Relaxed structures: amorphous Si0.7Be0.3O1.7 on GaN

The learned potential PET-MAD made the insulator by melting and quenching. DFT then relaxed each cell, the stacks only partly.

A periodic stack with two interfaces, and hydrogen caps where the channel is cut (Be14Ga120H18N120O89Si33), relaxed in r2SCAN:
394
Lattice="9.5674 5.5237 0 -9.5674 5.5237 0 0 0 46.3759" pbc="T T T"
Ga -6.483 5.502 0.07
Ga 9.48 5.551 0.115
Ga -4.733 8.113 0.078
Ga -1.648 8.245 0.145
Ga 1.544 8.294 0.075
N -1.613 4.659 0.489
N 3.218 7.375 0.474
N 3.129 1.843 0.601
N 4.79 4.497 0.641
N 1.571 4.607 0.554
N 7.899 4.608 0.617
N -0.045 1.863 0.676
N -4.909 4.668 0.741
N -0.009 7.337 0.663
N 6.355 7.366 0.713
N 1.487 10.119 0.732
N -3.158 7.287 0.788
Ga -1.602 4.625 2.508
Ga 1.586 4.606 2.548
Ga 3.205 7.369 2.537
Ga -3.188 1.843 2.615
Ga 3.181 1.843 2.583
Ga -0.009 1.85 2.606
Ga -4.788 4.619 2.625
Ga 4.79 4.586 2.581
Ga 7.956 4.607 2.594
Ga -0.003 7.352 2.605
Ga 1.585 10.128 2.641
Ga -3.188 7.348 2.654
N 0 0 3.237
N -4.784 2.762 3.237
N -1.595 2.762 3.237
N 1.595 2.762 3.237
N 4.784 2.762 3.237
N -6.378 5.524 3.237
N -3.189 5.524 3.237
N 0 5.524 3.237
N 3.189 5.524 3.237
N 6.378 5.524 3.237
N -1.595 8.286 3.237
N 1.595 8.286 3.237
Ga 0 0 5.194
Ga -4.784 2.762 5.194
Ga -1.595 2.762 5.194
Ga 1.595 2.762 5.194
Ga 4.784 2.762 5.194
Ga -6.378 5.524 5.194
Ga -3.189 5.524 5.194
Ga 0 5.524 5.194
Ga 3.189 5.524 5.194
Ga 6.378 5.524 5.194
Ga -1.595 8.286 5.194
Ga 1.595 8.286 5.194
N -3.189 1.841 5.835
N 0 1.841 5.835
N 3.189 1.841 5.835
N -7.973 4.603 5.835
N -4.784 4.603 5.835
N -1.595 4.603 5.835
N 1.595 4.603 5.835
N 4.784 4.603 5.835
N 7.973 4.603 5.835
N -3.189 7.365 5.835
N 0 7.365 5.835
N 3.189 7.365 5.835
Ga -3.189 1.841 7.792
Ga 0 1.841 7.792
Ga 3.189 1.841 7.792
Ga -7.973 4.603 7.792
Ga -4.784 4.603 7.792
Ga -1.595 4.603 7.792
Ga 1.595 4.603 7.792
Ga 4.784 4.603 7.792
Ga 7.973 4.603 7.792
Ga -3.189 7.365 7.792
Ga 0 7.365 7.792
Ga 3.189 7.365 7.792
N 0 0 8.432
N -4.784 2.762 8.432
N -1.595 2.762 8.432
N 1.595 2.762 8.432
N 4.784 2.762 8.432
N -6.378 5.524 8.432
N -3.189 5.524 8.432
N 0 5.524 8.432
N 3.189 5.524 8.432
N 6.378 5.524 8.432
N -1.595 8.286 8.432
N 1.595 8.286 8.432
Ga 0 0 10.389
Ga -4.784 2.762 10.389
Ga -1.595 2.762 10.389
Ga 1.595 2.762 10.389
Ga 4.784 2.762 10.389
Ga -6.378 5.524 10.389
Ga -3.189 5.524 10.389
Ga 0 5.524 10.389
Ga 3.189 5.524 10.389
Ga 6.378 5.524 10.389
Ga -1.595 8.286 10.389
Ga 1.595 8.286 10.389
N -3.189 1.841 11.029
N 0 1.841 11.029
N 3.189 1.841 11.029
N -7.973 4.603 11.029
N -4.784 4.603 11.029
N -1.595 4.603 11.029
N 1.595 4.603 11.029
N 4.784 4.603 11.029
N 7.973 4.603 11.029
N -3.189 7.365 11.029
N 0 7.365 11.029
N 3.189 7.365 11.029
H -3.189 1.841 12.049
H 0 1.841 12.049
H 3.189 1.841 12.049
H -7.973 4.603 12.049
H -1.595 4.603 12.049
H 4.784 4.603 12.049
H -3.189 7.365 12.049
H 0 7.365 12.049
H 3.189 7.365 12.049
H -3.189 1.841 16.009
H 0 1.841 16.009
H 3.189 1.841 16.009
H -7.973 4.603 16.009
H -1.595 4.603 16.009
H 4.784 4.603 16.009
H -3.189 7.365 16.009
H 0 7.365 16.009
H 3.189 7.365 16.009
N -3.189 1.841 17.029
N 0 1.841 17.029
N 3.189 1.841 17.029
N -7.973 4.603 17.029
N -4.784 4.603 17.029
N -1.595 4.603 17.029
N 1.595 4.603 17.029
N 4.784 4.603 17.029
N 7.973 4.603 17.029
N -3.189 7.365 17.029
N 0 7.365 17.029
N 3.189 7.365 17.029
Ga 0 0 17.669
Ga -4.784 2.762 17.669
Ga -1.595 2.762 17.669
Ga 1.595 2.762 17.669
Ga 4.784 2.762 17.669
Ga -6.378 5.524 17.669
Ga -3.189 5.524 17.669
Ga 0 5.524 17.669
Ga 3.189 5.524 17.669
Ga 6.378 5.524 17.669
Ga -1.595 8.286 17.669
Ga 1.595 8.286 17.669
N 0 0 19.626
N -4.784 2.762 19.626
N -1.595 2.762 19.626
N 1.595 2.762 19.626
N 4.784 2.762 19.626
N -6.378 5.524 19.626
N -3.189 5.524 19.626
N 0 5.524 19.626
N 3.189 5.524 19.626
N 6.378 5.524 19.626
N -1.595 8.286 19.626
N 1.595 8.286 19.626
Ga -3.189 1.841 20.266
Ga 0 1.841 20.266
Ga 3.189 1.841 20.266
Ga -7.973 4.603 20.266
Ga -4.784 4.603 20.266
Ga -1.595 4.603 20.266
Ga 1.595 4.603 20.266
Ga 4.784 4.603 20.266
Ga 7.973 4.603 20.266
Ga -3.189 7.365 20.266
Ga 0 7.365 20.266
Ga 3.189 7.365 20.266
N -3.189 1.841 22.223
N 0 1.841 22.223
N 3.189 1.841 22.223
N -7.973 4.603 22.223
N -4.784 4.603 22.223
N -1.595 4.603 22.223
N 1.595 4.603 22.223
N 4.784 4.603 22.223
N 7.973 4.603 22.223
N -3.189 7.365 22.223
N 0 7.365 22.223
N 3.189 7.365 22.223
Ga 0 0 22.863
Ga -4.784 2.762 22.863
Ga -1.595 2.762 22.863
Ga 1.595 2.762 22.863
Ga 4.784 2.762 22.863
Ga -6.378 5.524 22.863
Ga -3.189 5.524 22.863
Ga 0 5.524 22.863
Ga 3.189 5.524 22.863
Ga 6.378 5.524 22.863
Ga -1.595 8.286 22.863
Ga 1.595 8.286 22.863
N 0 0 24.82
N -4.784 2.762 24.82
N -1.595 2.762 24.82
N 1.595 2.762 24.82
N 4.784 2.762 24.82
N -6.378 5.524 24.82
N -3.189 5.524 24.82
N 0 5.524 24.82
N 3.189 5.524 24.82
N 6.378 5.524 24.82
N -1.595 8.286 24.82
N 1.595 8.286 24.82
Ga -3.159 1.851 25.448
Ga 3.188 1.857 25.414
Ga -4.769 4.611 25.427
Ga 0.007 7.362 25.435
Ga 1.591 10.12 25.442
Ga 0.002 1.856 25.492
Ga -1.603 4.604 25.511
Ga 1.603 4.596 25.487
Ga 4.787 4.612 25.491
Ga -3.188 7.352 25.46
Ga 3.181 7.356 25.477
Ga -1.6 10.12 25.461
N 3.231 1.879 27.313
N -4.758 4.602 27.348
N 0.051 7.366 27.347
N -3.08 1.89 27.384
N 0.041 1.86 27.448
N -7.957 4.593 27.401
N 1.64 4.579 27.435
N -3.167 7.334 27.393
N -1.6 10.103 27.428
N -1.597 4.628 27.482
N 4.835 4.646 27.495
N 3.199 7.348 27.463
Ga -4.728 2.759 27.878
Ga -6.352 5.555 27.852
Ga -9.544 5.526 28.003
Ga 0.042 5.509 28.029
Ga 6.445 5.608 28.016
Ga -1.564 8.23 27.988
Ga -4.733 8.284 27.98
Ga 1.595 8.285 28.031
Ga 1.655 2.749 28.102
Ga -1.48 2.825 28.231
Ga -3.211 5.513 28.171
Ga 3.188 5.502 28.18
O -4.458 2.912 29.687
O -6.164 5.723 29.673
O -1.483 7.658 29.743
O 0.318 5.712 29.806
O -4.715 7.923 29.821
O -0.154 10.913 29.78
O 2.13 2.537 29.86
O 6.854 6.373 29.903
O -0.967 3.134 30.001
O 3.313 5.406 29.982
O -3.627 5.524 30.005
O 1.248 8.201 29.955
Be -5.025 4.643 30.349
Si -6.156 7.243 30.328
Si -0.098 7.115 30.416
Be -3.451 7.006 30.589
Si 8.213 5.669 30.77
Si 5.829 7.476 30.776
O -6.029 3.927 31.301
O -2.034 9.856 31.276
Si 2.212 8.624 31.379
Si 3.449 5.884 31.5
Si -1.252 2.847 31.578
O -2.884 2.908 31.727
O 4.942 6.512 31.668
O -0.946 1.25 31.863
O -5.891 7.011 31.883
O 2.468 7.103 31.896
O -0.196 7.074 32.015
O -3.134 7.538 31.953
O 1.031 9.306 32.246
Si -2.605 8.927 32.487
O 3.33 4.719 32.644
O -0.661 3.694 32.827
Si 0.082 8.268 33.093
O 5.853 4.292 33.233
Si -6.165 6.859 33.446
O -1.363 8.822 33.52
O 1.828 1.536 33.618
Si 4.371 4.286 33.806
O -5.526 5.649 34.228
O 4.083 2.685 34.252
O 0.893 7.958 34.433
Si -0.757 3.545 34.465
O 0.749 10.568 34.815
Si 0.979 1.097 34.925
O -0.335 2.029 34.899
O -2.292 3.664 35.001
O 0.166 4.661 35.191
O 4.334 5.142 35.153
Be -4.452 5.238 35.237
O -3.571 6.501 35.608
Be -4.808 7.572 35.564
Si 0.929 9.142 35.563
O 5.951 7.046 35.922
Si -3.19 3.041 36.224
O -4.534 3.971 36.169
O 6.714 4.552 36.162
O 1.853 1.365 36.259
Si 5.446 5.555 36.291
O 2.294 8.952 36.389
O -0.369 8.995 36.462
Si 0.799 5.026 36.681
O 1.46 6.444 36.822
O 1.901 3.869 37.002
O -4.861 7.876 37.027
Be 2.39 7.556 37.102
Be -5.868 3.875 37.23
Si -3.486 7.023 37.208
Si -1.74 9.419 37.155
Si 1.643 2.366 37.519
O -2.391 3.072 37.64
O 4.73 5.502 37.73
O -2.307 8.005 37.677
O -0.406 4.808 37.787
O 0.08 2.237 37.986
O -6.002 5.157 38.022
O 3.656 7.834 37.98
O -3.28 5.714 38.123
Si -0.978 3.395 38.35
O 8.178 4.953 38.3
O 2.526 1.983 38.787
Si 4.343 6.624 38.854
Si -6.194 6.191 39.186
Si -3.502 5.761 39.731
O 5.614 7.028 39.717
Si 8.226 4.883 39.928
O -4.795 6.727 39.899
O -0.977 3.524 40.028
O 3.242 6.089 39.966
O -3.922 4.3 40.282
O -1.414 0.965 40.433
O -7.045 5.488 40.392
O -2.032 6.134 40.352
Be 6.522 6.104 40.446
O -0.072 9.589 40.38
O 6.748 4.586 40.491
Be -1.099 4.938 40.682
Be -0.81 2.208 41.005
Si 3.441 6.594 41.502
O 3.873 8.147 41.513
Si -4.497 3.707 41.682
Be 0.314 9.047 41.682
Be -1.508 6.836 41.844
O -0.425 5.425 41.952
Si -6.779 5.533 41.953
O 4.553 5.704 42.298
O 2.014 6.591 42.29
O -0.002 2.082 42.386
O -5.354 4.938 42.383
O -0.418 7.948 42.429
O 2.603 1.536 42.509
O -3.244 3.123 42.486
O 1.464 10.089 42.514
O 1.709 4.121 42.617
O -2.831 6.829 42.625
Si 0.922 5.537 42.843
Si 1.468 2.585 42.946
O 5.53 3.573 43.637
Si 4.849 5.054 43.757
Be -2.883 3.051 43.941
Si -3.241 7.698 43.856
Be -0.373 1.663 43.999
Be -0.3 7.707 43.959
Si 1.264 10.154 44.148
O 0.343 6.037 44.338
O -0.006 0.093 44.537
O 1.113 2.445 44.536
O -1.584 2.415 44.551
O 3.433 4.976 44.56
O 5.889 5.959 44.617
O -6.905 5.144 44.699
O -1.769 7.974 44.674
O 0.882 8.651 44.671
O -4.216 6.902 44.934
O -3.707 3.8 45.03
Ga -3.382 5.459 46.185
Ga 0.012 5.56 46.242
Ga 1.535 2.748 46.346
Ga 3.23 5.449 46.306
Ga -1.663 2.773 46.362
Ga -4.688 2.888 46.366
Ga 6.3 5.565 46.368

A periodic stack with two interfaces, and hydrogen caps where the channel is cut (Be14Ga120H18N120O89Si33), relaxed in r2SCAN:
394
Lattice="9.5674 5.5237 0 -9.5674 5.5237 0 0 0 46.1136" pbc="T T T"
Ga 3.188 5.523 0.044
Ga 0.015 5.523 0.147
Ga -1.547 8.35 0.125
Ga 1.572 2.79 0.181
N -8.015 4.668 0.43
N 4.809 4.571 0.497
N -0.049 1.848 0.623
N -3.27 1.964 0.578
N -3.158 7.384 0.581
N 3.159 7.398 0.626
N 3.151 1.827 0.728
N -1.57 4.595 0.67
N -4.728 4.697 0.66
N 0.012 7.38 0.734
N 1.629 4.633 0.752
N 7.901 4.641 0.765
Ga -7.983 4.621 2.524
Ga 4.795 4.593 2.546
Ga -0.02 1.838 2.573
Ga -3.196 1.869 2.551
Ga -4.771 4.618 2.592
Ga -1.598 4.595 2.587
Ga 7.967 4.611 2.644
Ga -6.381 7.36 2.634
Ga -3.184 7.361 2.566
Ga 0.007 7.367 2.64
Ga 3.188 7.372 2.582
Ga 1.599 4.611 2.651
N 0 0 3.237
N -4.784 2.762 3.237
N -1.595 2.762 3.237
N 1.595 2.762 3.237
N 4.784 2.762 3.237
N -6.378 5.524 3.237
N -3.189 5.524 3.237
N 0 5.524 3.237
N 3.189 5.524 3.237
N 6.378 5.524 3.237
N -1.595 8.286 3.237
N 1.595 8.286 3.237
Ga 0 0 5.194
Ga -4.784 2.762 5.194
Ga -1.595 2.762 5.194
Ga 1.595 2.762 5.194
Ga 4.784 2.762 5.194
Ga -6.378 5.524 5.194
Ga -3.189 5.524 5.194
Ga 0 5.524 5.194
Ga 3.189 5.524 5.194
Ga 6.378 5.524 5.194
Ga -1.595 8.286 5.194
Ga 1.595 8.286 5.194
N -3.189 1.841 5.835
N 0 1.841 5.835
N 3.189 1.841 5.835
N -7.973 4.603 5.835
N -4.784 4.603 5.835
N -1.595 4.603 5.835
N 1.595 4.603 5.835
N 4.784 4.603 5.835
N 7.973 4.603 5.835
N -3.189 7.365 5.835
N 0 7.365 5.835
N 3.189 7.365 5.835
Ga -3.189 1.841 7.791
Ga 0 1.841 7.791
Ga 3.189 1.841 7.791
Ga -7.973 4.603 7.791
Ga -4.784 4.603 7.791
Ga -1.595 4.603 7.791
Ga 1.595 4.603 7.791
Ga 4.784 4.603 7.791
Ga 7.973 4.603 7.791
Ga -3.189 7.365 7.791
Ga 0 7.365 7.791
Ga 3.189 7.365 7.791
N 0 0 8.432
N -4.784 2.762 8.432
N -1.595 2.762 8.432
N 1.595 2.762 8.432
N 4.784 2.762 8.432
N -6.378 5.524 8.432
N -3.189 5.524 8.432
N 0 5.524 8.432
N 3.189 5.524 8.432
N 6.378 5.524 8.432
N -1.595 8.286 8.432
N 1.595 8.286 8.432
Ga 0 0 10.389
Ga -4.784 2.762 10.389
Ga -1.595 2.762 10.389
Ga 1.595 2.762 10.389
Ga 4.784 2.762 10.389
Ga -6.378 5.524 10.389
Ga -3.189 5.524 10.389
Ga 0 5.524 10.389
Ga 3.189 5.524 10.389
Ga 6.378 5.524 10.389
Ga -1.595 8.286 10.389
Ga 1.595 8.286 10.389
N -3.189 1.841 11.029
N 0 1.841 11.029
N 3.189 1.841 11.029
N -7.973 4.603 11.029
N -4.784 4.603 11.029
N -1.595 4.603 11.029
N 1.595 4.603 11.029
N 4.784 4.603 11.029
N 7.973 4.603 11.029
N -3.189 7.365 11.029
N 0 7.365 11.029
N 3.189 7.365 11.029
H -3.189 1.841 12.049
H 0 1.841 12.049
H 3.189 1.841 12.049
H -7.973 4.603 12.049
H -1.595 4.603 12.049
H 4.784 4.603 12.049
H -3.189 7.365 12.049
H 0 7.365 12.049
H 3.189 7.365 12.049
H -3.189 1.841 16.009
H 0 1.841 16.009
H 3.189 1.841 16.009
H -7.973 4.603 16.009
H -1.595 4.603 16.009
H 4.784 4.603 16.009
H -3.189 7.365 16.009
H 0 7.365 16.009
H 3.189 7.365 16.009
N -3.189 1.841 17.029
N 0 1.841 17.029
N 3.189 1.841 17.029
N -7.973 4.603 17.029
N -4.784 4.603 17.029
N -1.595 4.603 17.029
N 1.595 4.603 17.029
N 4.784 4.603 17.029
N 7.973 4.603 17.029
N -3.189 7.365 17.029
N 0 7.365 17.029
N 3.189 7.365 17.029
Ga 0 0 17.669
Ga -4.784 2.762 17.669
Ga -1.595 2.762 17.669
Ga 1.595 2.762 17.669
Ga 4.784 2.762 17.669
Ga -6.378 5.524 17.669
Ga -3.189 5.524 17.669
Ga 0 5.524 17.669
Ga 3.189 5.524 17.669
Ga 6.378 5.524 17.669
Ga -1.595 8.286 17.669
Ga 1.595 8.286 17.669
N 0 0 19.626
N -4.784 2.762 19.626
N -1.595 2.762 19.626
N 1.595 2.762 19.626
N 4.784 2.762 19.626
N -6.378 5.524 19.626
N -3.189 5.524 19.626
N 0 5.524 19.626
N 3.189 5.524 19.626
N 6.378 5.524 19.626
N -1.595 8.286 19.626
N 1.595 8.286 19.626
Ga -3.189 1.841 20.266
Ga 0 1.841 20.266
Ga 3.189 1.841 20.266
Ga -7.973 4.603 20.266
Ga -4.784 4.603 20.266
Ga -1.595 4.603 20.266
Ga 1.595 4.603 20.266
Ga 4.784 4.603 20.266
Ga 7.973 4.603 20.266
Ga -3.189 7.365 20.266
Ga 0 7.365 20.266
Ga 3.189 7.365 20.266
N -3.189 1.841 22.223
N 0 1.841 22.223
N 3.189 1.841 22.223
N -7.973 4.603 22.223
N -4.784 4.603 22.223
N -1.595 4.603 22.223
N 1.595 4.603 22.223
N 4.784 4.603 22.223
N 7.973 4.603 22.223
N -3.189 7.365 22.223
N 0 7.365 22.223
N 3.189 7.365 22.223
Ga 0 0 22.863
Ga -4.784 2.762 22.863
Ga -1.595 2.762 22.863
Ga 1.595 2.762 22.863
Ga 4.784 2.762 22.863
Ga -6.378 5.524 22.863
Ga -3.189 5.524 22.863
Ga 0 5.524 22.863
Ga 3.189 5.524 22.863
Ga 6.378 5.524 22.863
Ga -1.595 8.286 22.863
Ga 1.595 8.286 22.863
N 0 0 24.82
N -4.784 2.762 24.82
N -1.595 2.762 24.82
N 1.595 2.762 24.82
N 4.784 2.762 24.82
N -6.378 5.524 24.82
N -3.189 5.524 24.82
N 0 5.524 24.82
N 3.189 5.524 24.82
N 6.378 5.524 24.82
N -1.595 8.286 24.82
N 1.595 8.286 24.82
Ga 3.191 1.855 25.442
Ga -4.776 4.599 25.432
Ga -1.588 4.6 25.444
Ga 0 7.353 25.434
Ga 1.579 10.129 25.424
Ga -3.187 1.845 25.462
Ga 0.014 1.843 25.47
Ga 1.586 4.605 25.485
Ga 4.788 4.586 25.549
Ga 7.974 4.609 25.458
Ga -3.198 7.353 25.489
Ga 3.199 7.35 25.462
N 0.052 1.834 27.405
N -3.19 1.861 27.411
N -4.799 4.584 27.375
N -1.573 4.572 27.368
N 1.562 4.61 27.431
N 0.017 7.328 27.374
N 3.219 7.318 27.42
N -6.373 7.356 27.366
N -1.585 10.119 27.384
N 1.57 10.103 27.361
N -3.181 7.28 27.456
N 4.806 4.526 27.604
Ga -6.405 5.527 27.843
Ga 1.593 8.247 27.911
Ga -1.554 2.745 28.011
Ga -1.59 8.278 27.962
Ga 4.789 8.277 28.018
Ga 1.636 2.77 28.094
Ga -3.185 5.408 28.062
Ga -0.034 5.519 28.057
Ga 6.428 5.529 28.112
Ga 0.009 11.032 28.069
Ga 3.16 5.489 28.159
Ga -4.789 8.121 28.219
O -2.974 4.317 29.663
O -6.495 5.325 29.746
O -1.353 8.25 29.732
O 1.824 8.474 29.749
O 2.28 2.926 29.801
O 6.887 6.047 29.789
O -0.031 0.247 29.884
O -1.111 2.703 29.897
O -5.106 3.064 29.931
O 2.787 5.509 29.942
O -0.652 5.593 29.911
O -4.723 7.177 29.858
Si -1.3 1.084 30.426
Si -6.492 3.796 30.37
Be -1.475 4.244 30.395
Si -0.98 7.072 30.733
Si 2.732 4.124 30.797
Si -5.586 6.295 30.879
Si -3.733 3.784 31.069
Be 1.27 8.393 31.274
O 4.242 3.875 31.404
O -4.726 5.002 31.497
O -2.276 6.781 31.655
O 0.246 7.465 31.661
O 2.407 9.36 31.846
O -3.812 2.392 31.907
O -2.231 4.283 31.917
O -1.499 1.107 32.023
O 1.739 4.15 32.085
O -6.614 6.531 32.067
Be -7.3 5.292 32.72
O 5.814 5.441 32.845
Si -2.174 5.675 32.827
Si 6.637 6.829 32.783
Si 4.883 4.129 32.879
O -3.864 8.372 33.415
O -0.746 5.764 33.516
Si 2.079 4.466 33.646
O 3.654 4.269 33.922
O -8.088 4.962 33.942
O -3.311 5.906 33.939
O 1.811 6.046 33.876
O -2.634 1.834 34.248
Si 0.369 6.48 34.449
O 0.376 8.081 34.51
Si -3.776 7.314 34.635
O 1.147 3.634 34.678
Si 1.512 9.197 34.862
O 3.006 8.623 35.052
O -5.143 7.033 35.418
Be -5.234 3.032 35.592
O -2.697 7.878 35.706
Si -2.479 2.345 35.795
O -1.288 3.466 35.781
Si 0.188 4.087 35.93
O 0.139 5.737 35.883
O -3.911 3.027 36.135
O 1.034 9.55 36.414
O -7.239 6.215 36.679
O 7.441 6.68 36.779
Si -5.788 6.919 36.904
Si -2.532 8.444 37.211
O 0.881 3.635 37.32
O -1.438 9.647 37.28
O 3.411 2.859 37.454
Si -7.705 4.95 37.49
Be -0.005 9.255 37.668
O 5.765 3.631 37.831
Be 7.702 5.613 37.753
O -5.006 5.951 37.903
O -1.944 7.277 38.134
O 3.914 5.443 38.192
O -6.695 3.915 38.274
Si 4.245 3.907 38.35
O 0.593 7.863 38.354
O 0.597 10.669 38.467
O -0.651 5.167 38.566
Be -5.308 4.714 38.742
Si 0.392 3.918 38.837
Si -0.588 6.764 38.819
Be 2.117 8.074 38.937
Be 4.176 6.53 39.233
O 7.928 5.867 39.336
Be -0.101 0.672 39.428
O -0.023 2.403 39.4
O 4.08 3.405 39.902
O 5.528 6.816 39.861
O 2.86 7.155 39.869
O -4.782 4.26 40.05
O 1.236 4.473 40.071
Si 6.729 5.984 40.447
O -0.551 7.016 40.421
O 6.304 4.434 40.734
Be 0.525 2.206 40.82
O -2.946 6.026 40.767
O 0.69 0.642 40.904
Si 4.824 3.976 41.217
Si -4.001 4.87 41.262
Be 2.904 6.531 41.315
Be 0.744 4.661 41.529
Si -1.59 6.452 41.495
O 4.043 5.275 41.836
O 7.313 6.518 41.927
O 0.608 3.08 42.077
O 1.528 5.951 42.144
O -3.18 3.803 42.195
O -0.981 5.083 42.2
Si -8.747 5.225 42.23
O -0.392 9.705 42.192
O -4.956 5.647 42.32
O -4.533 8.324 42.308
O -7.399 4.343 42.423
O 2.728 1.798 42.489
O 3.564 7.554 42.479
O -1.798 7.538 42.642
Si -5.31 7.07 42.935
Si 1.375 2.237 43.236
Be 4.188 6.174 43.193
Si -1.412 8.969 43.208
Si -2.078 4.321 43.288
Si 2.903 8.746 43.323
O 6.833 4.357 43.381
Si 6.939 5.992 43.42
O 0.689 0.745 43.507
Si 1.551 6.221 43.732
O 5.497 6.428 44.024
O 1.672 7.88 44.134
O -1.448 3.14 44.159
O -2.758 5.42 44.254
O 3.005 5.679 44.291
O 1.647 3.079 44.523
O 0.273 5.693 44.476
O -5.792 3.796 44.557
O -5.193 7.036 44.572
O -0.735 8.869 44.661
O 7.883 6.169 44.762
Ga -1.598 2.784 45.968
Ga -3.105 5.538 46.035
Ga 9.37 5.562 46.012
Ga -4.891 2.895 46.074
Ga -6.286 5.561 46.057
Ga 6.403 5.646 46.093
Ga -4.829 8.172 46.084
Ga 1.526 8.294 46.096
